Relaxed surfaces of FeTi2O5 (Cmcm)

Miller indices refer to the conventional cell with roughly a = 3.8 Å, b = 9.7 Å, c = 10.1 Å. A slab's termination, or an adsorbate's site, needn't be the most stable one. Unless it was free, the lattice is the bulk crystal's, which may come from another functional.

A (110) slab (8 Fe, 40 O and 16 Ti atoms), relaxed in r2SCAN+U:
64
Lattice="5.2551 0 0 0 10.1263 0 0 0 27.3732" pbc="T T F"
O 2.694 0.516 6.195
O 2.698 4.553 6.192
O 1.778 7.596 6.378
Fe 1.717 2.531 6.621
O 0.327 1.093 6.78
O 0.329 3.973 6.776
Ti 1.32 5.786 6.854
Ti 1.318 9.404 6.854
O 4.811 6.188 7.368
O 4.807 9.003 7.359
Ti 3.99 0.64 7.525
Ti 3.99 4.426 7.522
O 3.347 2.534 7.881
Fe 3.474 7.596 7.855
O 2.277 5.775 8.371
O 2.274 9.414 8.373
O 4.201 0.553 9.553
O 4.198 4.512 9.557
Fe 3.103 2.533 9.966
O 3.267 7.594 9.996
Ti 2.589 5.756 10.318
Ti 2.587 9.434 10.319
O 1.739 1.124 10.475
O 1.738 3.94 10.474
O 0.937 6.203 10.91
O 0.94 8.985 10.913
Ti 0.091 0.666 11.081
Ti 0.093 4.404 11.081
O 4.713 2.529 11.361
Fe 4.834 7.597 11.394
O 3.709 5.669 11.821
O 3.713 9.521 11.82
O 0.311 0.538 13.049
O 0.309 4.527 13.047
Fe 4.406 2.535 13.415
O 4.59 7.596 13.504
Ti 3.955 5.745 13.795
Ti 3.957 9.448 13.795
O 3.084 1.125 13.924
O 3.085 3.941 13.933
O 2.302 6.191 14.449
O 2.304 9.003 14.453
Ti 1.457 0.66 14.55
Ti 1.453 4.405 14.552
O 0.725 2.536 14.728
Fe 0.923 7.595 14.937
O 5.078 5.628 15.32
O 5.075 9.563 15.323
O 1.659 0.863 16.499
O 1.65 4.206 16.504
Fe 0.188 2.532 16.661
O 0.6 7.595 17.009
O 4.361 1.108 17.433
O 4.355 3.958 17.424
Ti 5.192 5.705 17.371
Ti 5.191 9.484 17.368
Ti 2.608 0.792 18.036
Ti 2.607 4.277 18.036
O 3.61 6.139 18.138
O 3.609 9.051 18.133
Fe 2.239 7.597 18.249
O 2.35 2.533 18.681
O 1.235 5.542 18.663
O 1.237 9.651 18.658

A (110) slab with H2O added as an adsorbate (8 Fe, 2 H, 41 O and 16 Ti atoms), relaxed in r2SCAN+U with the first 18 atoms held:
67
Lattice="5.2551 0 0 0 10.1263 0 0 0 27.3732" pbc="T T F"
O 2.694 0.516 6.195
O 2.698 4.553 6.192
O 1.778 7.596 6.378
Fe 1.717 2.531 6.621
O 0.327 1.093 6.78
O 0.329 3.973 6.776
Ti 1.32 5.786 6.854
Ti 1.318 9.404 6.854
O 4.811 6.188 7.368
O 4.807 9.003 7.359
Ti 3.99 0.64 7.525
Ti 3.99 4.426 7.522
O 3.347 2.534 7.881
Fe 3.474 7.596 7.855
O 2.277 5.775 8.371
O 2.274 9.414 8.373
O 4.201 0.553 9.553
O 4.198 4.512 9.557
Fe 3.1 2.543 9.962
O 3.265 7.589 10.01
Ti 2.575 5.745 10.309
Ti 2.586 9.44 10.316
O 1.737 1.129 10.453
O 1.73 3.937 10.482
O 0.939 6.197 10.934
O 0.95 8.998 10.939
Ti 0.089 0.687 11.071
Ti 0.086 4.383 11.117
O 4.688 2.535 11.368
Fe 4.844 7.6 11.39
O 3.709 5.626 11.818
O 3.735 9.546 11.8
O 0.304 0.629 13.037
O 0.303 4.458 13.092
Fe 4.461 2.57 13.492
O 4.567 7.595 13.48
Ti 3.893 5.732 13.743
Ti 3.944 9.465 13.759
O 3.094 1.16 13.912
O 3.093 3.938 14.068
O 2.253 6.206 14.35
O 2.283 9.019 14.327
Ti 1.459 0.712 14.518
Ti 1.444 4.394 14.685
Fe 0.924 7.636 14.845
O 0.787 2.543 14.914
O 5.035 5.641 15.297
O 5.072 9.57 15.282
O 1.776 0.62 16.437
O 1.637 4.495 16.627
O 0.683 7.602 16.925
Fe 0.579 2.597 17.031
Ti 5.213 5.778 17.186
Ti 0.078 9.516 17.295
O 4.515 1.146 17.435
O 4.503 3.974 17.668
O 3.589 6.23 17.802
Ti 2.752 0.711 17.938
O 3.779 9.061 18.105
Fe 2.308 7.703 18.227
Ti 2.82 4.351 18.257
O 2.254 2.466 18.36
O 1.378 9.589 18.639
O 1.216 5.823 18.785
H 0.924 5.662 19.688
O 3.004 4.482 20.099
H 3.452 3.753 20.538

A (110) slab with NH3 added as an adsorbate (8 Fe, 3 H, 1 N, 40 O and 16 Ti atoms), relaxed in r2SCAN+U with the first 18 atoms held:
68
Lattice="5.2551 0 0 0 10.1263 0 0 0 27.3732" pbc="T T F"
O 2.694 0.516 6.195
O 2.698 4.553 6.192
O 1.778 7.596 6.378
Fe 1.717 2.531 6.621
O 0.327 1.093 6.78
O 0.329 3.973 6.776
Ti 1.32 5.786 6.854
Ti 1.318 9.404 6.854
O 4.811 6.188 7.368
O 4.807 9.003 7.359
Ti 3.99 0.64 7.525
Ti 3.99 4.426 7.522
O 3.347 2.534 7.881
Fe 3.474 7.596 7.855
O 2.277 5.775 8.371
O 2.274 9.414 8.373
O 4.201 0.553 9.553
O 4.198 4.512 9.557
Fe 3.103 2.532 9.967
O 3.265 7.594 9.994
Ti 2.587 5.755 10.319
Ti 2.587 9.434 10.318
O 1.74 1.124 10.481
O 1.736 3.939 10.477
O 0.937 6.203 10.909
O 0.936 8.985 10.906
Ti 0.092 0.66 11.08
Ti 0.09 4.403 11.081
O 4.714 2.532 11.368
Fe 4.833 7.594 11.388
O 3.708 5.667 11.822
O 3.709 9.52 11.818
O 0.31 0.522 13.047
O 0.314 4.545 13.054
Fe 4.409 2.528 13.419
O 4.599 7.592 13.492
Ti 3.967 5.757 13.8
Ti 3.961 9.434 13.797
O 3.096 1.114 13.938
O 3.099 3.946 13.933
O 2.304 8.989 14.447
Ti 1.46 0.643 14.54
Ti 1.468 4.412 14.542
O 2.316 6.194 14.47
O 0.75 2.53 14.697
Fe 0.922 7.597 14.979
O 5.088 5.668 15.334
O 5.074 9.523 15.325
O 1.622 0.838 16.487
O 1.631 4.197 16.494
Fe 0.179 2.522 16.615
O 0.623 7.612 17.097
O 4.316 1.124 17.348
O 4.339 3.947 17.358
Ti 5.198 5.678 17.383
Ti 5.166 9.51 17.396
Ti 2.588 0.792 18.013
Ti 2.608 4.246 18.019
O 3.616 6.088 18.182
O 3.562 9.104 18.155
Fe 2.219 7.51 18.379
O 2.384 2.534 18.707
O 1.191 5.419 18.704
O 1.134 9.818 18.727
N 2.126 7.748 20.517
H 1.581 8.599 20.611
H 3.028 7.899 20.948
H 1.658 6.983 20.987

A (110) slab with NH3 added as an adsorbate (8 Fe, 3 H, 1 N, 40 O and 16 Ti atoms), relaxed in r2SCAN+U with the first 18 atoms held:
68
Lattice="5.2551 0 0 0 10.1263 0 0 0 27.3732" pbc="T T F"
O 2.694 0.516 6.195
O 2.698 4.553 6.192
O 1.778 7.596 6.378
Fe 1.717 2.531 6.621
O 0.327 1.093 6.78
O 0.329 3.973 6.776
Ti 1.32 5.786 6.854
Ti 1.318 9.404 6.854
O 4.811 6.188 7.368
O 4.807 9.003 7.359
Ti 3.99 0.64 7.525
Ti 3.99 4.426 7.522
O 3.347 2.534 7.881
Fe 3.474 7.596 7.855
O 2.277 5.775 8.371
O 2.274 9.414 8.373
O 4.201 0.553 9.553
O 4.198 4.512 9.557
Fe 3.103 2.532 9.967
O 3.266 7.594 9.994
Ti 2.59 5.754 10.319
Ti 2.587 9.434 10.319
O 1.739 1.125 10.481
O 1.738 3.939 10.479
O 0.937 6.203 10.909
O 0.937 8.986 10.909
Ti 0.09 0.663 11.081
Ti 0.092 4.404 11.081
O 4.714 2.531 11.368
Fe 4.833 7.595 11.39
O 3.71 5.668 11.82
O 3.71 9.522 11.819
O 0.31 0.524 13.051
O 0.31 4.539 13.051
Fe 4.407 2.532 13.419
O 4.596 7.595 13.494
Ti 3.963 5.752 13.8
Ti 3.962 9.435 13.799
O 3.094 1.118 13.935
O 3.094 3.945 13.935
Ti 1.461 0.65 14.542
Ti 1.461 4.412 14.543
O 2.308 6.194 14.457
O 2.305 8.994 14.451
O 0.743 2.532 14.707
Fe 0.921 7.593 14.968
O 5.078 5.658 15.332
O 5.074 9.529 15.333
O 1.64 0.852 16.49
O 1.641 4.206 16.492
Fe 0.199 2.528 16.637
O 0.641 7.593 17.075
O 4.342 1.12 17.379
O 4.343 3.941 17.373
Ti 5.182 5.686 17.394
Ti 5.178 9.5 17.393
Ti 2.602 0.8 18.017
Ti 2.606 4.256 18.017
O 3.599 6.085 18.177
O 3.59 9.095 18.164
Fe 2.197 7.584 18.396
O 2.372 2.529 18.706
O 1.186 5.431 18.71
O 1.176 9.765 18.714
N 2.33 7.599 20.549
H 1.881 6.767 20.913
H 3.276 7.64 20.91
H 1.826 8.419 20.865

A (110) slab with NH3 added as an adsorbate (8 Fe, 3 H, 1 N, 40 O and 16 Ti atoms), relaxed in r2SCAN+U with the first 18 atoms held:
68
Lattice="5.2551 0 0 0 10.1263 0 0 0 27.3732" pbc="T T F"
O 2.694 0.516 6.195
O 2.698 4.553 6.192
O 1.778 7.596 6.378
Fe 1.717 2.531 6.621
O 0.327 1.093 6.78
O 0.329 3.973 6.776
Ti 1.32 5.786 6.854
Ti 1.318 9.404 6.854
O 4.811 6.188 7.368
O 4.807 9.003 7.359
Ti 3.99 0.64 7.525
Ti 3.99 4.426 7.522
O 3.347 2.534 7.881
Fe 3.474 7.596 7.855
O 2.277 5.775 8.371
O 2.274 9.414 8.373
O 4.201 0.553 9.553
O 4.198 4.512 9.557
Fe 3.102 2.544 9.963
O 3.265 7.593 10.006
Ti 2.576 5.747 10.305
Ti 2.587 9.441 10.317
O 1.737 1.13 10.459
O 1.734 3.94 10.489
O 0.937 6.202 10.923
O 0.946 8.997 10.932
Ti 0.09 0.682 11.074
Ti 0.089 4.392 11.119
O 4.696 2.535 11.367
Fe 4.841 7.603 11.387
O 3.708 5.64 11.815
O 3.726 9.545 11.806
O 0.306 0.601 13.042
O 0.296 4.487 13.086
Fe 4.436 2.573 13.459
O 4.564 7.603 13.478
Ti 3.906 5.737 13.74
Ti 3.95 9.466 13.769
O 3.087 1.156 13.914
O 3.088 3.947 14.05
O 2.256 6.213 14.367
O 2.29 9.022 14.379
Ti 1.462 0.693 14.528
Ti 1.458 4.431 14.684
O 0.735 2.546 14.851
Fe 0.912 7.634 14.872
O 5.025 5.659 15.294
O 5.069 9.57 15.295
O 1.73 0.721 16.469
O 1.602 4.419 16.608
Fe 0.392 2.581 16.818
O 0.642 7.587 16.947
Ti 5.137 5.731 17.207
Ti 0.031 9.493 17.32
O 4.465 1.113 17.448
O 4.439 3.963 17.582
O 3.542 6.205 17.887
Ti 2.71 0.726 17.978
O 3.73 9.048 18.132
Fe 2.27 7.686 18.198
Ti 2.761 4.27 18.309
O 2.275 2.448 18.535
O 1.339 9.576 18.642
O 1.139 5.732 18.784
H 0.752 5.518 19.642
N 3.143 4.481 20.194
H 3.132 5.342 20.721
H 3.154 3.688 20.821

A (110) slab with NH3 added as an adsorbate (8 Fe, 3 H, 1 N, 40 O and 16 Ti atoms), relaxed in r2SCAN+U with the first 18 atoms held:
68
Lattice="5.2551 0 0 0 10.1263 0 0 0 27.3732" pbc="T T F"
O 2.694 0.516 6.195
O 2.698 4.553 6.192
O 1.778 7.596 6.378
Fe 1.717 2.531 6.621
O 0.327 1.093 6.78
O 0.329 3.973 6.776
Ti 1.32 5.786 6.854
Ti 1.318 9.404 6.854
O 4.811 6.188 7.368
O 4.807 9.003 7.359
Ti 3.99 0.64 7.525
Ti 3.99 4.426 7.522
O 3.347 2.534 7.881
Fe 3.474 7.596 7.855
O 2.277 5.775 8.371
O 2.274 9.414 8.373
O 4.201 0.553 9.553
O 4.198 4.512 9.557
Fe 3.103 2.532 9.967
O 3.265 7.594 9.994
Ti 2.589 5.754 10.319
Ti 2.587 9.433 10.318
O 1.74 1.124 10.48
O 1.737 3.939 10.476
O 0.937 6.203 10.909
O 0.936 8.985 10.905
Ti 0.092 0.661 11.08
Ti 0.091 4.403 11.081
O 4.714 2.531 11.368
Fe 4.834 7.594 11.388
O 3.709 5.669 11.82
O 3.709 9.52 11.82
O 0.314 0.52 13.049
O 0.312 4.54 13.052
Fe 4.409 2.531 13.418
O 4.601 7.594 13.493
Ti 3.965 5.755 13.799
Ti 3.964 9.432 13.797
O 3.099 1.115 13.936
O 3.096 3.947 13.934
Ti 1.465 0.647 14.541
Ti 1.464 4.415 14.543
O 2.313 6.196 14.464
O 2.311 8.991 14.457
O 0.748 2.529 14.701
Fe 0.923 7.594 14.984
O 5.085 5.666 15.327
O 5.084 9.522 15.329
O 1.633 0.847 16.49
O 1.627 4.208 16.49
Fe 0.172 2.529 16.618
O 0.608 7.591 17.105
O 4.334 1.113 17.367
O 4.326 3.947 17.353
Ti 5.189 5.682 17.388
Ti 5.193 9.501 17.386
Ti 2.6 0.8 18.017
Ti 2.598 4.255 18.017
O 3.599 6.099 18.172
O 3.599 9.08 18.159
Fe 2.236 7.59 18.4
O 2.382 2.528 18.703
O 1.166 5.385 18.717
O 1.17 9.796 18.717
N 1.708 7.594 20.487
H 1.137 6.768 20.632
H 1.163 8.435 20.641
H 2.472 7.576 21.151

A (110) slab with NH3 added as an adsorbate (8 Fe, 3 H, 1 N, 40 O and 16 Ti atoms), relaxed in r2SCAN+U with the first 18 atoms held:
68
Lattice="5.2551 0 0 0 10.1263 0 0 0 27.3732" pbc="T T F"
O 2.694 0.516 6.195
O 2.698 4.553 6.192
O 1.778 7.596 6.378
Fe 1.717 2.531 6.621
O 0.327 1.093 6.78
O 0.329 3.973 6.776
Ti 1.32 5.786 6.854
Ti 1.318 9.404 6.854
O 4.811 6.188 7.368
O 4.807 9.003 7.359
Ti 3.99 0.64 7.525
Ti 3.99 4.426 7.522
O 3.347 2.534 7.881
Fe 3.474 7.596 7.855
O 2.277 5.775 8.371
O 2.274 9.414 8.373
O 4.201 0.553 9.553
O 4.198 4.512 9.557
Fe 3.099 2.536 9.964
O 3.265 7.593 10.004
Ti 2.586 5.75 10.32
Ti 2.583 9.436 10.319
O 1.736 1.126 10.463
O 1.733 3.938 10.469
O 0.945 6.198 10.934
O 0.943 8.992 10.93
Ti 0.087 0.678 11.072
Ti 0.087 4.39 11.089
O 4.697 2.532 11.366
Fe 4.839 7.594 11.394
O 3.721 5.647 11.82
O 3.721 9.538 11.812
O 0.305 0.595 13.042
O 0.313 4.469 13.063
Fe 4.45 2.547 13.471
O 4.582 7.602 13.491
Ti 3.939 5.732 13.785
Ti 3.943 9.452 13.778
O 3.089 1.144 13.921
O 3.094 3.935 13.981
O 2.294 6.197 14.397
O 2.29 9.008 14.38
Ti 1.45 0.701 14.525
Ti 1.445 4.388 14.59
O 0.772 2.533 14.866
Fe 0.928 7.604 14.879
O 5.088 5.637 15.301
O 5.075 9.574 15.311
O 1.756 0.692 16.47
O 1.696 4.383 16.539
Fe 0.558 2.547 16.995
O 0.687 7.597 16.968
Ti 0.058 5.71 17.316
Ti 0.051 9.496 17.321
O 4.489 1.133 17.5
O 4.446 3.938 17.495
Ti 2.717 0.722 17.981
O 3.672 6.178 18.01
Ti 2.747 4.352 18.09
O 3.729 9.042 18.096
Fe 2.323 7.625 18.188
O 2.229 2.492 18.475
O 1.262 5.594 18.712
O 1.351 9.603 18.661
N 3.485 4.441 20.219
H 4.457 4.737 20.18
H 3.424 3.556 20.707
H 2.955 5.139 20.726

A (110) slab (8 Fe, 40 O and 16 Ti atoms), relaxed in r2SCAN+U with the first 18 atoms held:
64
Lattice="5.2551 0 0 0 10.1263 0 0 0 27.3732" pbc="T T F"
O 2.694 0.516 6.195
O 2.698 4.553 6.192
O 1.778 7.596 6.378
Fe 1.717 2.531 6.621
O 0.327 1.093 6.78
O 0.329 3.973 6.776
Ti 1.32 5.786 6.854
Ti 1.318 9.404 6.854
O 4.811 6.188 7.368
O 4.807 9.003 7.359
Ti 3.99 0.64 7.525
Ti 3.99 4.426 7.522
O 3.347 2.534 7.881
Fe 3.474 7.596 7.855
O 2.277 5.775 8.371
O 2.274 9.414 8.373
O 4.201 0.553 9.553
O 4.198 4.512 9.557
Fe 3.1 2.533 9.965
O 3.268 7.595 10.001
Ti 2.588 5.754 10.321
Ti 2.586 9.434 10.321
O 1.737 1.124 10.468
O 1.735 3.939 10.464
O 0.945 6.199 10.932
O 0.944 8.99 10.929
Ti 0.089 0.674 11.076
Ti 0.088 4.391 11.076
O 4.702 2.531 11.365
Fe 4.839 7.595 11.398
O 3.722 5.659 11.819
O 3.722 9.531 11.818
O 0.311 0.586 13.048
O 0.309 4.477 13.049
Fe 4.449 2.531 13.463
O 4.592 7.594 13.504
Ti 3.948 5.738 13.792
Ti 3.949 9.449 13.79
O 3.091 1.134 13.932
O 3.089 3.928 13.928
O 2.301 6.187 14.408
O 2.3 9.001 14.402
Ti 1.45 0.69 14.542
Ti 1.448 4.372 14.542
O 0.765 2.531 14.854
Fe 0.936 7.594 14.906
O 5.09 5.616 15.317
O 5.089 9.571 15.318
O 1.762 0.722 16.488
O 1.762 4.337 16.488
Fe 0.559 2.528 16.999
O 0.688 7.593 16.991
Ti 0.042 5.698 17.345
Ti 0.041 9.487 17.343
O 4.481 1.124 17.504
O 4.481 3.936 17.497
Ti 2.714 0.724 18.01
Ti 2.715 4.334 18.009
O 3.707 6.151 18.093
O 3.702 9.033 18.083
Fe 2.317 7.59 18.24
O 2.258 2.53 18.491
O 1.34 5.567 18.668
O 1.336 9.621 18.67
